Relaxed structures: Im-3m W(110) on Ia-3 La2O3(110)

12 cells of W(110) on 1 of La2O3(110), with [2-21] along [1-1-1]; the film is strained by +3.6% and +3.6% in the plane and −2.6% along its normal. The learned potential PET-MAD placed the film on the substrate, for up to three pairs of terminations. DFT then relaxed up to 6 Å on each side of the interface, with the rest of the substrate held and the rest of the film rigid, and the same atoms of each slab alone.

The interface (La40O60W72), relaxed in r2SCAN+rVV10:
172
Lattice="9.8162 0 0 -3.2721 9.2548 0 0 0 44.8" pbc="T T F"
O 5.573 0.933 6.81
La 1.867 5.608 6.76
O 4.21 5.542 6.942
O 5.866 8.563 6.856
La 4.71 3.201 6.999
La -1.835 7.83 6.967
O -0.43 5.976 7.05
La 7.859 1.274 7.162
O 2.182 3.456 7.163
O 6.941 3.511 7.257
O -0.828 9.176 8.475
O 2.235 6.875 8.64
La 4.751 7.072 8.558
O -0.577 2.401 8.785
La -1.573 4.601 8.78
La 1.604 9.248 8.831
O 7.155 6.83 8.881
O 7.274 0.117 9.127
La 1.767 2.192 9.093
O 4.268 2.349 9.112
O 7.106 3.474 10.704
O 4.337 5.976 10.693
La -1.453 7.955 10.671
O -0.543 5.659 10.814
La 8.341 1.429 10.869
O 2.224 3.686 10.942
La 1.822 6.041 10.87
O 0.886 0.883 11.02
O 0.866 8.359 11.005
La 4.739 3.617 11.078
La 7.994 4.759 12.622
O -2.488 7.166 12.64
O 4.167 9.246 12.55
O 4.056 2.019 12.761
La 1.636 2.314 12.85
O -0.784 2.609 12.94
La 4.908 6.941 12.85
O 2.488 6.716 13.061
La 1.822 9.123 13.079
O 5.649 4.636 13.151
La 8.367 1.025 14.626
O 2.377 3.726 14.697
O -0.895 5.52 14.711
O 1.041 0.953 14.786
La 4.722 3.207 14.854
La -1.823 7.834 14.854
O 0.551 8.241 14.922
O 5.993 1.169 15.012
O 5.503 7.937 14.997
La 1.45 5.916 15.082
O 8.775 2.271 16.647
La 1.45 2.446 16.63
O 5.76 4.558 16.558
O 2.721 7.071 16.768
La 4.908 0 16.858
O 3.823 2.184 16.948
La -1.636 4.627 16.858
La 5.095 6.809 17.086
O -2.231 6.984 17.069
O 0.784 4.697 17.158
La 5.095 3.339 18.633
O 1.041 1.318 18.719
O 0.551 8.085 18.704
O 5.993 1.014 18.794
La 8.367 1.421 18.862
La 1.822 6.048 18.862
O 5.503 8.302 18.93
O 7.439 3.735 19.004
O 4.167 5.529 19.019
La -1.823 8.23 19.09
O 0.914 4.654 20.587
La 4.732 0.129 20.691
O 4.14 2.536 20.737
La 1.674 2.335 20.799
O 7.386 6.642 20.802
La 4.932 6.928 20.841
O 2.342 0.009 21.013
O 9.074 2.085 21.11
La -1.414 4.503 21.077
O 2.486 7.232 21.06
O 5.691 8.286 22.647
O 5.916 0.94 22.73
O 4.399 5.444 22.665
La 1.925 5.586 22.743
La -1.685 7.965 22.821
O 2.082 3.269 22.933
La 4.798 3.147 22.962
O 7.223 3.621 23.014
O -0.467 5.919 23.056
La 8.155 1.207 23.193
O 3.11 0.307 23.656
La 4.986 6.888 24.556
La 1.82 8.903 24.635
La -1.308 4.488 24.743
La 1.861 1.897 24.818
O 2.668 6.738 24.951
O -0.516 2.32 25.068
O -2.721 8.405 25.118
O 3.752 3.492 25.15
O 4.227 9.066 25.171
W 3.806 3.669 26.996
W -2.695 8.271 26.98
W 4.264 9.191 27.121
W -0.625 2.198 27.209
W 2.656 6.694 27.159
W 4.856 0.642 27.447
W 6.46 2.95 27.402
W 1.058 4.534 27.441
W -1.723 5.287 27.449
W 5.405 5.94 27.424
W -0.047 7.566 27.403
W 2.118 1.327 27.514
W -0.096 0.597 29.413
W 4.868 7.588 29.395
W 2.175 8.312 29.43
W 7.058 1.41 29.453
W 4.311 2.151 29.497
W 1.602 2.953 29.464
W -1.142 3.681 29.48
W 5.89 4.443 29.468
W 3.223 5.249 29.47
W 0.524 6.035 29.464
W -2.236 6.765 29.491
W -0.639 9.051 29.488
W 4.854 0.601 31.625
W 2.12 1.378 31.637
W -0.586 2.147 31.618
W 6.496 2.913 31.641
W 3.756 3.7 31.641
W 1.032 4.466 31.644
W -1.696 5.234 31.631
W 5.398 6.022 31.631
W 2.692 6.78 31.617
W -0.045 7.547 31.65
W -2.799 8.332 31.634
W 4.309 9.092 31.623
W -0.053 0.608 33.807
W 7.036 1.379 33.807
W 4.309 2.15 33.807
W 1.583 2.921 33.807
W -1.144 3.693 33.807
W 5.945 4.464 33.807
W 3.219 5.235 33.807
W 0.492 6.006 33.807
W -2.235 6.778 33.807
W 4.855 7.549 33.807
W 2.128 8.32 33.807
W -0.599 9.091 33.807
W 4.851 0.609 35.988
W 2.124 1.38 35.988
W -0.602 2.151 35.988
W 6.487 2.922 35.988
W 3.76 3.694 35.988
W 1.034 4.465 35.988
W -1.693 5.236 35.988
W 5.396 6.007 35.988
W 2.67 6.779 35.988
W -0.057 7.55 35.988
W -2.784 8.321 35.988
W 4.306 9.092 35.988
W -0.062 0.612 38.068
W 7.028 1.383 38.068
W 4.301 2.154 38.068
W 1.574 2.926 38.068
W -1.153 3.697 38.068
W 5.937 4.468 38.068
W 3.21 5.239 38.068
W 0.483 6.011 38.068
W -2.243 6.782 38.068
W 4.846 7.553 38.068
W 2.119 8.324 38.068
W -0.607 9.095 38.068

The strained slab of Im-3m W(110) alone (W72), relaxed in r2SCAN+rVV10:
72
Lattice="9.8162 0 0 -3.2721 9.2548 0 0 0 24" pbc="T T F"
W 4.86 0.575 6.652
W 2.132 1.346 6.652
W -0.595 2.117 6.652
W 6.495 2.888 6.652
W 3.768 3.66 6.652
W 1.042 4.431 6.652
W -1.686 5.202 6.652
W 5.404 5.973 6.652
W 2.678 6.745 6.652
W -0.05 7.516 6.652
W -2.776 8.287 6.652
W 4.314 9.058 6.652
W -0.051 0.575 8.724
W 7.039 1.346 8.724
W 4.312 2.117 8.724
W 1.585 2.888 8.724
W -1.141 3.66 8.724
W 5.948 4.431 8.724
W 3.222 5.202 8.724
W 0.495 5.973 8.723
W -2.232 6.745 8.724
W 4.858 7.516 8.724
W 2.131 8.287 8.723
W -0.596 9.058 8.723
W 4.857 0.575 10.912
W 2.131 1.346 10.912
W -0.596 2.117 10.912
W 6.493 2.888 10.912
W 3.767 3.659 10.912
W 1.04 4.431 10.912
W -1.687 5.202 10.912
W 5.403 5.973 10.912
W 2.676 6.745 10.912
W -0.051 7.516 10.912
W -2.777 8.287 10.912
W 4.312 9.058 10.912
W -0.051 0.575 13.09
W 7.038 1.347 13.09
W 4.312 2.118 13.09
W 1.585 2.889 13.09
W -1.142 3.66 13.09
W 5.947 4.431 13.09
W 3.221 5.203 13.09
W 0.494 5.974 13.09
W -2.233 6.745 13.09
W 4.857 7.516 13.09
W 2.13 8.288 13.09
W -0.597 9.059 13.09
W 4.853 0.576 15.271
W 2.127 1.348 15.271
W -0.6 2.119 15.271
W 6.489 2.89 15.271
W 3.763 3.661 15.271
W 1.036 4.433 15.271
W -1.691 5.204 15.271
W 5.399 5.975 15.271
W 2.672 6.746 15.271
W -0.055 7.518 15.271
W -2.782 8.289 15.271
W 4.308 9.06 15.271
W -0.06 0.58 17.351
W 7.03 1.351 17.351
W 4.303 2.122 17.351
W 1.576 2.893 17.351
W -1.15 3.664 17.351
W 5.939 4.436 17.351
W 3.212 5.207 17.351
W 0.486 5.978 17.351
W -2.241 6.749 17.351
W 4.848 7.521 17.351
W 2.122 8.292 17.351
W -0.605 9.063 17.351

The interface (La40O60W72), relaxed in r2SCAN+rVV10:
172
Lattice="9.8162 0 0 -3.2721 9.2548 0 0 0 44.8" pbc="T T F"
O 0.89 4.561 6.748
La 4.711 0.272 6.804
O 4.1 2.507 6.816
O 7.115 6.402 6.948
La 1.665 2.4 7.036
La 4.948 6.988 7.009
O 2.652 7.501 7.028
La -1.365 4.477 7.194
O -0.659 2.122 7.285
O 2.568 0.045 7.359
La 1.816 5.771 8.524
O 4.325 5.663 8.731
O 5.628 8.332 8.691
O 5.627 0.937 8.777
La -1.796 7.83 8.814
La 4.753 3.272 8.911
O 7.13 3.611 9.007
O -0.551 5.779 9.008
La 8.031 1.32 9.122
O 2.262 3.368 9.056
O -0.788 9.168 10.606
O 2.236 6.903 10.671
La 4.723 7.082 10.703
O -0.532 2.456 10.829
La 4.898 0.006 10.909
La -1.616 4.638 10.909
O 7.094 6.813 10.959
La 1.826 2.185 11.119
O 4.312 2.358 11.119
O 7.343 0.053 11.201
O 7.095 3.458 12.731
O 4.314 5.945 12.746
La -1.45 7.966 12.66
O -0.551 5.642 12.821
La 8.367 1.421 12.888
La 1.822 6.048 12.888
O 0.895 0.901 13.046
O 2.231 3.675 12.956
O 0.895 8.362 13.031
La 4.722 3.602 13.117
O 4.167 9.246 14.592
La 7.994 4.759 14.664
O -2.488 7.166 14.682
O 4.056 2.019 14.803
La 1.636 2.314 14.892
La 4.908 6.941 14.892
O -0.784 2.609 14.982
O 2.488 6.716 15.103
La 1.822 9.123 15.121
O 5.649 4.636 15.192
La 8.367 1.025 16.668
O 2.377 3.726 16.738
O 1.041 0.953 16.828
O -0.895 5.52 16.753
La 4.722 3.207 16.896
La -1.823 7.834 16.896
O 5.503 7.937 17.039
O 0.551 8.241 16.964
O 5.993 1.169 17.053
La 1.45 5.916 17.124
O 5.76 4.558 18.599
O 8.775 2.271 18.689
La 1.45 2.446 18.671
O 2.721 7.071 18.81
La 4.908 0 18.9
La -1.636 4.627 18.9
O 3.823 2.184 18.989
La 5.095 6.809 19.128
O -2.231 6.984 19.11
O 0.784 4.697 19.2
O 1.026 1.303 20.788
La 8.343 1.403 20.833
La 5.098 3.33 20.763
O 0.514 8.13 20.774
O 5.941 1.016 20.868
O 7.47 3.722 20.908
La 1.816 6.041 20.88
O 5.467 8.29 21.012
La -1.854 8.259 21.129
O 4.198 5.549 21.188
O 3.785 2.483 22.64
O 0.814 4.7 22.607
La 4.632 0.178 22.701
O 2.449 7.319 22.815
O 7.199 6.662 22.896
O 9.055 2.106 22.98
La 8.22 4.437 22.992
La 4.765 7.072 22.978
La 1.522 2.31 23.107
O -0.972 9.169 23.262
O 6.45 3.069 23.591
La 1.553 5.966 24.569
La 7.701 1.305 24.679
La 4.549 3.646 24.675
La -1.958 7.748 24.848
O 5.741 0.017 25.059
O 2.121 3.74 25.116
O 3.879 5.921 25.08
O 5.577 8.418 25.081
O -0.755 5.168 25.171
W -0.728 4.635 27.013
W 2.455 9.187 26.956
W 2.03 3.619 27.097
W 5.367 8.355 27.136
W 3.812 6.083 27.164
W 3.149 0.715 27.382
W 0.41 1.51 27.399
W 7.557 2.32 27.421
W 6.445 5.267 27.446
W 4.831 2.955 27.461
W 1.033 6.934 27.452
W -1.746 7.658 27.516
W 8.021 0.639 29.414
W 4.215 4.545 29.442
W 1.534 5.278 29.4
W 3.204 7.637 29.41
W 5.353 1.451 29.474
W 2.62 2.207 29.472
W -0.073 3.011 29.451
W 7.035 3.793 29.481
W -1.178 6.077 29.489
W 5.858 6.84 29.455
W 0.493 8.431 29.467
W -2.333 9.177 29.477
W 3.157 0.69 31.634
W 0.424 1.465 31.63
W 7.538 2.217 31.624
W 4.813 3.003 31.628
W 2.079 3.775 31.628
W -0.638 4.545 31.639
W 6.425 5.321 31.636
W 3.699 6.086 31.604
W 0.997 6.852 31.62
W -1.738 7.629 31.635
W 5.347 8.397 31.624
W 2.627 9.153 31.628
W 8.076 0.685 33.8
W 5.349 1.456 33.8
W 2.623 2.227 33.8
W -0.104 2.998 33.8
W 6.986 3.77 33.8
W 4.259 4.541 33.8
W 1.532 5.312 33.8
W -1.195 6.083 33.8
W 5.895 6.854 33.8
W 3.168 7.626 33.8
W 0.441 8.397 33.8
W -2.285 9.168 33.8
W 3.164 0.686 35.981
W 0.438 1.457 35.981
W 7.527 2.228 35.981
W 4.801 2.999 35.981
W 2.074 3.771 35.981
W -0.653 4.542 35.981
W 6.437 5.313 35.981
W 3.71 6.084 35.981
W 0.983 6.856 35.981
W -1.744 7.627 35.981
W 5.346 8.398 35.981
W 2.619 9.169 35.981
W 8.068 0.689 38.061
W 5.341 1.46 38.061
W 2.614 2.231 38.061
W -0.112 3.003 38.061
W 6.977 3.774 38.061
W 4.25 4.545 38.061
W 1.524 5.316 38.061
W -1.203 6.088 38.061
W 5.886 6.859 38.061
W 3.16 7.63 38.061
W 0.433 8.401 38.061
W -2.294 9.172 38.061
